Relaxed structures: P6/mmm BaAg5(11-21) on Fm-3m Cu(110)

2 cells of BaAg5(11-21) on 12 of Cu(110), with [1-100] along [1-10]; the film is strained by +0.1% and −0.8% in the plane and +0.5% along its normal. The learned potential PET-MAD placed the film on the substrate, for up to three pairs of terminations. DFT then relaxed up to 6 Å on each side of the interface, with the rest of the substrate held and the rest of the film rigid, and the same atoms of each slab alone.

The interface (50 Ag, 10 Ba and 120 Cu atoms), relaxed in r2SCAN+rVV10:
180
Lattice="10.0957 0 0 0 10.7081 0 0 0 38.4" pbc="T T F"
Cu 1.266 1.783 7.566
Cu 3.789 1.783 7.566
Cu 6.313 1.783 7.566
Cu 8.837 1.783 7.566
Cu 1.266 5.352 7.566
Cu 3.789 5.352 7.566
Cu 6.313 5.352 7.566
Cu 8.837 5.352 7.566
Cu 1.266 8.921 7.566
Cu 3.789 8.921 7.566
Cu 6.313 8.921 7.566
Cu 8.837 8.921 7.566
Cu 0.004 3.568 8.701
Cu 2.528 3.568 8.701
Cu 5.052 3.568 8.701
Cu 7.576 3.568 8.701
Cu 0.004 7.137 8.701
Cu 2.528 7.137 8.701
Cu 5.052 7.137 8.701
Cu 7.576 7.137 8.701
Cu 0.004 10.706 8.701
Cu 2.528 10.706 8.701
Cu 5.052 10.706 8.701
Cu 7.576 10.706 8.701
Cu 1.267 1.785 9.999
Cu 3.791 1.785 9.999
Cu 6.315 1.785 9.999
Cu 8.838 1.785 9.999
Cu 1.267 5.354 9.999
Cu 3.791 5.354 9.999
Cu 6.315 5.354 9.999
Cu 8.838 5.354 9.999
Cu 1.267 8.924 9.999
Cu 3.791 8.924 9.999
Cu 6.315 8.924 9.999
Cu 8.838 8.924 9.999
Cu 0.001 0 11.234
Cu 2.525 0 11.234
Cu 5.049 0 11.234
Cu 7.573 0 11.234
Cu 0.001 3.569 11.234
Cu 2.525 3.569 11.234
Cu 5.049 3.569 11.234
Cu 7.573 3.569 11.234
Cu 0.001 7.139 11.234
Cu 2.525 7.139 11.234
Cu 5.049 7.139 11.234
Cu 7.573 7.139 11.234
Cu 1.262 1.785 12.472
Cu 3.786 1.785 12.472
Cu 6.31 1.785 12.472
Cu 8.834 1.785 12.472
Cu 1.262 5.354 12.472
Cu 3.786 5.354 12.472
Cu 6.31 5.354 12.472
Cu 8.834 5.354 12.472
Cu 1.262 8.924 12.472
Cu 3.786 8.924 12.472
Cu 6.31 8.924 12.472
Cu 8.834 8.924 12.472
Cu 2.523 0.004 13.747
Cu 5.047 0.004 13.747
Cu 0 3.559 13.734
Cu 2.52 3.551 13.735
Cu 5.05 3.551 13.735
Cu 7.57 3.558 13.734
Cu 0.003 7.147 13.728
Cu 7.567 7.147 13.727
Cu 2.527 7.151 13.733
Cu 5.043 7.151 13.732
Cu 0.001 10.707 13.733
Cu 7.569 10.707 13.733
Cu 1.256 1.762 15.009
Cu 3.784 1.761 15.003
Cu 6.312 1.763 15.009
Cu 8.832 1.764 14.974
Cu 3.784 5.342 14.951
Cu 1.263 5.351 14.961
Cu 6.305 5.351 14.96
Cu 8.832 5.354 14.965
Cu 1.268 8.943 14.995
Cu 6.301 8.943 14.995
Cu 8.832 8.939 14.973
Cu 3.784 8.952 15.009
Cu 2.518 3.538 16.225
Cu 5.048 3.538 16.224
Cu 7.575 3.552 16.222
Cu 10.088 3.552 16.223
Cu 2.526 7.149 16.209
Cu 5.041 7.149 16.209
Cu 7.57 7.166 16.204
Cu 10.092 7.166 16.205
Cu 2.526 0.006 16.306
Cu 5.041 0.006 16.305
Cu 0.005 10.698 16.256
Cu 7.561 10.698 16.256
Cu 3.782 5.333 17.415
Cu 1.219 5.364 17.428
Cu 6.345 5.363 17.426
Cu 8.83 1.772 17.475
Cu 8.831 5.393 17.468
Cu 8.83 8.905 17.535
Cu 1.276 1.799 17.602
Cu 3.782 1.817 17.614
Cu 6.288 1.8 17.601
Cu 1.271 8.892 17.557
Cu 3.783 8.883 17.586
Cu 6.294 8.891 17.558
Cu 2.429 3.705 18.691
Cu 5.134 3.705 18.691
Cu 7.607 3.663 18.675
Cu 10.053 3.661 18.676
Cu 2.495 7.028 18.656
Cu 5.071 7.027 18.655
Cu 0.002 7.1 18.69
Cu 7.563 7.096 18.689
Cu 0.042 10.648 18.709
Cu 7.519 10.649 18.708
Cu 2.533 10.665 18.789
Cu 5.03 10.667 18.787
Ag 8.825 1.671 20.097
Ag 3.78 5.407 20.192
Ag 2.114 8.637 20.537
Ag 5.425 8.64 20.538
Ag 1.127 5.921 20.752
Ag 6.43 5.926 20.755
Ba 3.776 2.229 20.922
Ag 0.76 3.22 21.02
Ag 6.794 3.222 21.017
Ag 1.087 0.428 21.061
Ag 6.465 0.428 21.06
Ba 8.821 8.701 21.07
Ag 8.825 4.991 21.981
Ag 3.772 10.113 22.273
Ba 3.774 6.83 23.21
Ag 1.316 4.258 23.433
Ag 6.233 4.257 23.431
Ag 0.365 6.849 23.378
Ag 7.184 6.848 23.38
Ag 1.267 9.497 23.401
Ag 6.279 9.496 23.4
Ag 2.016 1.479 23.487
Ag 5.534 1.477 23.487
Ba 8.823 1.755 23.468
Ag 8.822 8.795 24.65
Ag 3.775 3.385 24.655
Ag 0.409 0.013 25.861
Ba 3.774 0.013 25.861
Ag 7.14 0.013 25.861
Ag 1.25 2.69 25.861
Ag 6.298 2.69 25.861
Ag 2.092 5.367 25.861
Ag 5.457 5.367 25.861
Ba 8.822 5.367 25.861
Ag 1.25 8.044 25.861
Ag 6.298 8.044 25.861
Ag 8.821 1.893 27.108
Ag 3.773 7.247 27.108
Ag 1.249 1.188 28.316
Ag 6.298 1.188 28.318
Ag 0.345 3.841 28.29
Ag 7.203 3.843 28.289
Ba 3.773 3.86 28.309
Ag 1.25 6.542 28.318
Ag 6.297 6.542 28.316
Ag 2.155 9.197 28.289
Ag 5.393 9.195 28.29
Ba 8.821 9.214 28.309
Ag 3.771 0.412 29.539
Ag 8.819 5.766 29.539
Ag 1.264 4.989 30.676
Ag 6.275 4.987 30.675
Ag 1.227 10.341 30.675
Ag 6.312 10.343 30.676
Ag 2.217 2.383 30.762
Ag 5.318 2.381 30.766
Ag 0.271 7.735 30.766
Ag 7.265 7.737 30.762
Ba 8.817 2.269 30.932
Ba 3.769 7.623 30.932

The strained slab of P6/mmm BaAg5(11-21) alone (50 Ag and 10 Ba atoms), relaxed in r2SCAN+rVV10:
60
Lattice="10.0957 0 0 0 10.7081 0 0 0 24" pbc="T T F"
Ag 8.822 1 6.572
Ag 3.774 6.353 6.572
Ba 3.773 2.937 7.15
Ba 8.822 8.293 7.151
Ag 0.362 3.049 7.446
Ag 7.185 3.049 7.445
Ag 2.14 8.404 7.443
Ag 5.409 8.403 7.444
Ag 1.197 0.346 7.539
Ag 6.35 0.346 7.539
Ag 1.303 5.701 7.539
Ag 6.246 5.701 7.539
Ag 8.822 4.987 8.635
Ag 3.774 10.342 8.636
Ba 8.821 1.512 9.854
Ag 2.158 1.56 9.889
Ag 5.389 1.561 9.889
Ag 1.235 4.21 9.916
Ag 6.313 4.21 9.916
Ag 0.341 6.914 9.889
Ba 3.774 6.865 9.854
Ag 7.206 6.915 9.889
Ag 1.265 9.563 9.916
Ag 6.282 9.563 9.916
Ag 3.773 3.476 11.106
Ag 8.822 8.831 11.105
Ag 0.408 0.017 12.347
Ba 3.774 0.017 12.347
Ag 7.139 0.017 12.347
Ag 1.25 2.694 12.347
Ag 6.298 2.694 12.347
Ag 2.091 5.371 12.347
Ag 5.456 5.371 12.347
Ba 8.822 5.371 12.347
Ag 1.25 8.048 12.347
Ag 6.298 8.048 12.347
Ag 8.82 1.896 13.594
Ag 3.773 7.25 13.594
Ag 1.248 1.192 14.802
Ag 6.297 1.192 14.804
Ag 0.344 3.844 14.776
Ag 7.202 3.846 14.776
Ba 3.772 3.864 14.795
Ag 1.249 6.546 14.804
Ag 6.296 6.546 14.802
Ag 2.154 9.2 14.776
Ag 5.392 9.198 14.776
Ba 8.82 9.218 14.795
Ag 3.77 0.415 16.025
Ag 8.818 5.769 16.025
Ag 2.216 2.387 17.248
Ag 1.264 4.993 17.162
Ag 6.274 4.991 17.161
Ag 7.264 7.741 17.248
Ag 1.226 10.345 17.161
Ag 6.311 10.347 17.162
Ag 5.318 2.385 17.252
Ag 0.27 7.739 17.252
Ba 8.816 2.273 17.418
Ba 3.768 7.627 17.418

The interface (50 Ag, 10 Ba and 120 Cu atoms), relaxed in r2SCAN+rVV10:
180
Lattice="10.0957 0 0 0 10.7081 0 0 0 38.4" pbc="T T F"
Cu 1.266 1.783 7.304
Cu 3.789 1.783 7.304
Cu 6.313 1.783 7.304
Cu 8.837 1.783 7.304
Cu 1.266 5.352 7.304
Cu 3.789 5.352 7.304
Cu 6.313 5.352 7.304
Cu 8.837 5.352 7.304
Cu 1.266 8.921 7.304
Cu 3.789 8.921 7.304
Cu 6.313 8.921 7.304
Cu 8.837 8.921 7.304
Cu 0.004 3.568 8.44
Cu 2.528 3.568 8.44
Cu 5.052 3.568 8.44
Cu 7.576 3.568 8.44
Cu 0.004 7.137 8.44
Cu 2.528 7.137 8.44
Cu 5.052 7.137 8.44
Cu 7.576 7.137 8.44
Cu 0.004 10.706 8.44
Cu 2.528 10.706 8.44
Cu 5.052 10.706 8.44
Cu 7.576 10.706 8.44
Cu 1.267 1.785 9.737
Cu 3.791 1.785 9.737
Cu 6.315 1.785 9.737
Cu 8.838 1.785 9.737
Cu 1.267 5.354 9.737
Cu 3.791 5.354 9.737
Cu 6.315 5.354 9.737
Cu 8.838 5.354 9.737
Cu 1.267 8.924 9.737
Cu 3.791 8.924 9.737
Cu 6.315 8.924 9.737
Cu 8.838 8.924 9.737
Cu 0.001 0 10.972
Cu 2.525 0 10.972
Cu 5.049 0 10.972
Cu 7.573 0 10.972
Cu 0.001 3.569 10.972
Cu 2.525 3.569 10.972
Cu 5.049 3.569 10.972
Cu 7.573 3.569 10.972
Cu 0.001 7.139 10.972
Cu 2.525 7.139 10.972
Cu 5.049 7.139 10.972
Cu 7.573 7.139 10.972
Cu 1.262 1.785 12.21
Cu 3.786 1.785 12.21
Cu 6.31 1.785 12.21
Cu 8.834 1.785 12.21
Cu 1.262 5.354 12.21
Cu 3.786 5.354 12.21
Cu 6.31 5.354 12.21
Cu 8.834 5.354 12.21
Cu 1.262 8.924 12.21
Cu 3.786 8.924 12.21
Cu 6.31 8.924 12.21
Cu 8.834 8.924 12.21
Cu 2.521 3.592 13.466
Cu 5.046 3.594 13.471
Cu 7.57 3.596 13.465
Cu 10.089 3.587 13.469
Cu 2.524 7.136 13.476
Cu 5.044 7.137 13.49
Cu 7.57 7.141 13.476
Cu 10.091 7.141 13.489
Cu -0.001 10.687 13.47
Cu 2.524 10.69 13.479
Cu 5.038 10.689 13.463
Cu 7.569 10.683 13.462
Cu 1.258 1.783 14.686
Cu 3.777 1.797 14.694
Cu 6.305 1.79 14.658
Cu 8.825 1.777 14.679
Cu 1.248 5.39 14.731
Cu 6.304 5.386 14.746
Cu 1.263 8.893 14.736
Cu 6.295 8.89 14.736
Cu 3.786 5.384 14.751
Cu 8.829 5.394 14.756
Cu 3.78 8.885 14.758
Cu 8.834 8.897 14.751
Cu 2.498 3.621 15.942
Cu 7.586 3.596 15.939
Cu 10.078 3.6 15.934
Cu 5.031 10.688 15.918
Cu 7.551 10.67 15.932
Cu 5.046 3.599 15.959
Cu 2.515 7.124 16.02
Cu 7.559 7.155 16.014
Cu 0.013 10.68 15.954
Cu 2.538 10.68 15.976
Cu 5.039 7.131 16.088
Cu 10.074 7.151 16.077
Cu 8.859 1.717 17.111
Cu 1.292 1.787 17.139
Cu 6.33 1.796 17.075
Cu 3.747 1.863 17.143
Cu 1.199 5.323 17.326
Cu 3.774 5.277 17.336
Cu 6.311 5.28 17.299
Cu 1.26 8.966 17.262
Cu 6.253 8.995 17.34
Cu 8.803 9.036 17.344
Cu 8.818 5.333 17.396
Cu 3.787 8.94 17.391
Cu 5.002 0.286 18.321
Cu 7.54 0.176 18.431
Cu 7.645 3.312 18.403
Cu 10.079 3.349 18.364
Cu 2.496 3.507 18.446
Cu 2.479 7.071 18.442
Cu 7.506 7.217 18.413
Cu 0.078 0.198 18.504
Cu 2.559 0.166 18.478
Cu 5.137 3.326 18.511
Cu 5.011 7.011 18.592
Cu 10.002 7.265 18.567
Ag 6.812 5.092 19.876
Ag 1.508 9.032 19.877
Ag 8.702 1.834 20.246
Ag 3.521 1.867 20.231
Ag 4.011 4.725 20.284
Ag 8.939 9.702 20.371
Ba 5.599 9.559 20.631
Ba 0.658 4.968 20.687
Ag 8.371 7.13 20.777
Ag 3.31 7.257 20.811
Ag 1.06 0.859 21.169
Ag 5.783 6.374 21.988
Ba 5.942 2.869 22.518
Ag 2.419 2.903 22.745
Ag 8.355 0.305 22.814
Ag 3.342 0.309 22.868
Ag 9.39 2.852 22.866
Ag 3.31 5.53 23.009
Ag 8.291 5.534 23.036
Ag 7.545 8.33 23.046
Ba 0.786 8.537 23.016
Ag 4.125 8.268 23.174
Ag 0.804 4.835 24.21
Ag 5.857 10.263 24.183
Ba 0.811 1.436 25.405
Ag 4.176 1.436 25.405
Ag 7.542 1.436 25.405
Ag 3.335 4.113 25.405
Ag 8.383 4.113 25.405
Ag 2.494 6.79 25.405
Ba 5.859 6.79 25.405
Ag 9.224 6.79 25.405
Ag 3.335 9.467 25.405
Ag 8.383 9.467 25.405
Ag 5.858 3.327 26.639
Ag 0.81 8.681 26.639
Ag 3.321 2.612 27.84
Ag 8.397 2.612 27.837
Ag 4.237 5.257 27.85
Ag 3.349 7.966 27.837
Ag 8.368 7.967 27.84
Ag 9.284 10.611 27.85
Ba 0.809 5.293 27.852
Ag 7.482 5.256 27.852
Ag 2.434 10.611 27.852
Ba 5.857 10.647 27.852
Ag 0.808 1.806 29.12
Ag 5.856 7.16 29.12
Ag 3.379 1.108 30.231
Ag 8.332 1.108 30.228
Ag 3.284 6.462 30.228
Ag 8.427 6.462 30.231
Ag 2.433 3.755 30.297
Ag 9.276 3.759 30.291
Ag 4.228 9.113 30.291
Ag 7.481 9.109 30.297
Ba 5.853 3.847 30.578
Ba 0.805 9.201 30.578
Ag 5.857 0.448 31.176
Ag 0.809 5.802 31.176

The strained slab of P6/mmm BaAg5(11-21) alone (50 Ag and 10 Ba atoms), relaxed in r2SCAN+rVV10:
60
Lattice="10.0957 0 0 0 10.7081 0 0 0 24" pbc="T T F"
Ba 0.788 4.548 6.56
Ba 5.836 9.902 6.56
Ag 4.259 4.453 6.725
Ag 7.414 4.453 6.725
Ag 2.366 9.807 6.725
Ag 9.307 9.807 6.725
Ag 3.315 1.841 6.847
Ag 8.359 1.841 6.847
Ag 3.311 7.195 6.847
Ag 8.362 7.194 6.847
Ag 0.789 1.045 7.98
Ag 5.837 6.399 7.98
Ag 3.306 0.3 9.197
Ag 8.368 0.3 9.197
Ag 2.397 2.998 9.205
Ba 5.837 2.962 9.165
Ag 9.277 2.998 9.205
Ag 3.32 5.654 9.197
Ag 8.354 5.654 9.197
Ba 0.789 8.316 9.165
Ag 4.229 8.352 9.205
Ag 7.445 8.352 9.205
Ag 0.789 4.937 10.404
Ag 5.837 10.291 10.404
Ba 0.789 1.459 11.649
Ag 4.154 1.459 11.649
Ag 7.52 1.459 11.649
Ag 3.313 4.136 11.649
Ag 8.361 4.136 11.649
Ag 2.472 6.813 11.649
Ba 5.837 6.813 11.649
Ag 9.202 6.813 11.649
Ag 3.313 9.491 11.649
Ag 8.361 9.491 11.649
Ag 5.837 3.351 12.882
Ag 0.789 8.705 12.882
Ag 3.299 2.636 14.083
Ag 8.376 2.636 14.081
Ba 0.787 5.317 14.096
Ag 4.215 5.28 14.094
Ag 7.46 5.28 14.095
Ag 3.328 7.99 14.081
Ag 8.347 7.99 14.083
Ag 2.412 10.634 14.095
Ag 9.263 10.635 14.094
Ba 5.835 10.671 14.096
Ag 0.786 1.83 15.364
Ag 5.834 7.184 15.364
Ag 3.357 1.132 16.474
Ag 8.31 1.131 16.471
Ag 2.411 3.779 16.54
Ag 9.254 3.783 16.535
Ag 3.262 6.485 16.471
Ag 8.405 6.486 16.474
Ag 4.206 9.137 16.535
Ag 7.459 9.133 16.54
Ba 5.832 3.871 16.822
Ba 0.784 9.225 16.822
Ag 5.835 0.472 17.42
Ag 0.787 5.826 17.42
